Relaxed crystal structures

Cs2Cu3ZrF12 (R-3m), relaxed in HSE06:
{"group": "R-3m", "cell": {"a": 7.198, "c": 20.948}, "sites": [["Cs", "6c", 0, 0, 0.3971], ["Cu", "9d", 0.5, 0, 0.5], ["Zr", "3a", 0, 0, 0], ["F", "18h", 0.129, 0.871, 0.1791], ["F", "18h", 0.1336, 0.8664, 0.9463]]}

Cs2Ag3ZrF12 (R-3m), relaxed in r2SCAN:
{"group": "R-3m", "cell": {"a": 7.469, "c": 21.613}, "sites": [["Cs", "6c", 0, 0, 0.3863], ["Ag", "9d", 0.5, 0, 0.5], ["Zr", "3a", 0, 0, 0], ["F", "18h", 0.1367, 0.8633, 0.1956], ["F", "18h", 0.1292, 0.8708, 0.9481]]}

CsCu3NiF12 (R-3m), relaxed in r2SCAN:
{"group": "R-3m", "cell": {"a": 7.109, "c": 35.094}, "sites": [["Cs", "6c", 0, 0, 0.0668], ["Ni", "6c", 0, 0, 0.2499], ["Cu", "9e", 0.5, 0, 0], ["Cu", "9d", 0.5, 0, 0.5], ["F", "18h", 0.2037, 0.7963, 0.0101], ["F", "18h", 0.2076, 0.7924, 0.5116], ["F", "18h", 0.5376, 0.4624, 0.0523], ["F", "18h", 0.5381, 0.4619, 0.5522]]}

CsCu3CdF12 (R-3m), relaxed in r2SCAN:
{"group": "R-3m", "cell": {"a": 7.198, "c": 37.185}, "sites": [["Cs", "6c", 0, 0, 0.0646], ["Cd", "6c", 0, 0, 0.2481], ["Cu", "9e", 0.5, 0, 0], ["Cu", "9d", 0.5, 0, 0.5], ["F", "18h", 0.2045, 0.7955, 0.0064], ["F", "18h", 0.2078, 0.7922, 0.5055], ["F", "18h", 0.5246, 0.4754, 0.0492], ["F", "18h", 0.5181, 0.4819, 0.5499]]}

CsCaCu3F12 (R-3m), relaxed in r2SCAN:
{"group": "R-3m", "cell": {"a": 7.212, "c": 37.539}, "sites": [["Cs", "6c", 0, 0, 0.0644], ["Ca", "6c", 0, 0, 0.2476], ["Cu", "9e", 0.5, 0, 0], ["Cu", "9d", 0.5, 0, 0.5], ["F", "18h", 0.2046, 0.7954, 0.0065], ["F", "18h", 0.2078, 0.7922, 0.5044], ["F", "18h", 0.5252, 0.4748, 0.0485], ["F", "18h", 0.5157, 0.4843, 0.5494]]}

CsCu3CdF12 (R-3m), relaxed in HSE06:
{"group": "R-3m", "cell": {"a": 7.205, "c": 37.62}, "sites": [["Cs", "6c", 0, 0, 0.066], ["Cd", "6c", 0, 0, 0.2482], ["Cu", "9e", 0.5, 0, 0], ["Cu", "9d", 0.5, 0, 0.5], ["F", "18h", 0.2051, 0.7949, 0.0065], ["F", "18h", 0.2082, 0.7918, 0.5055], ["F", "18h", 0.5252, 0.4748, 0.0485], ["F", "18h", 0.5191, 0.4809, 0.5492]]}

CsCu3CdF12 (R3m), relaxed in r2SCAN:
{"group": "R3m", "cell": {"a": 7.203, "c": 18.467}, "sites": [["Cs", "3a", 0, 0, 0.626], ["Cd", "3a", 0, 0, 0.0086], ["Cu", "9b", 0.4998, 0.5002, 0.5067], ["F", "9b", 0.7937, 0.2063, 0.5181], ["F", "9b", 0.2058, 0.7942, 0.4963], ["F", "9b", 0.4785, 0.5215, 0.6063], ["F", "9b", 0.5183, 0.4817, 0.4067]]}

CsCu3CdF12 (P213), relaxed in r2SCAN:
{"group": "P2_13", "cell": {"a": 10.4}, "sites": [["Cs", "4a", -0.0003, -0.0003, -0.0003], ["Cd", "4a", 0.6209, 0.6209, 0.6209], ["Cu", "12b", 0.6145, 0.3663, 0.3702], ["F", "12b", 0.6899, 0.4826, 0.4817], ["F", "12b", 0.3075, 0.4903, 0.4878], ["F", "12b", 0.7816, 0.5669, 0.7427], ["F", "12b", 0.7557, 0.9415, 0.7661]]}
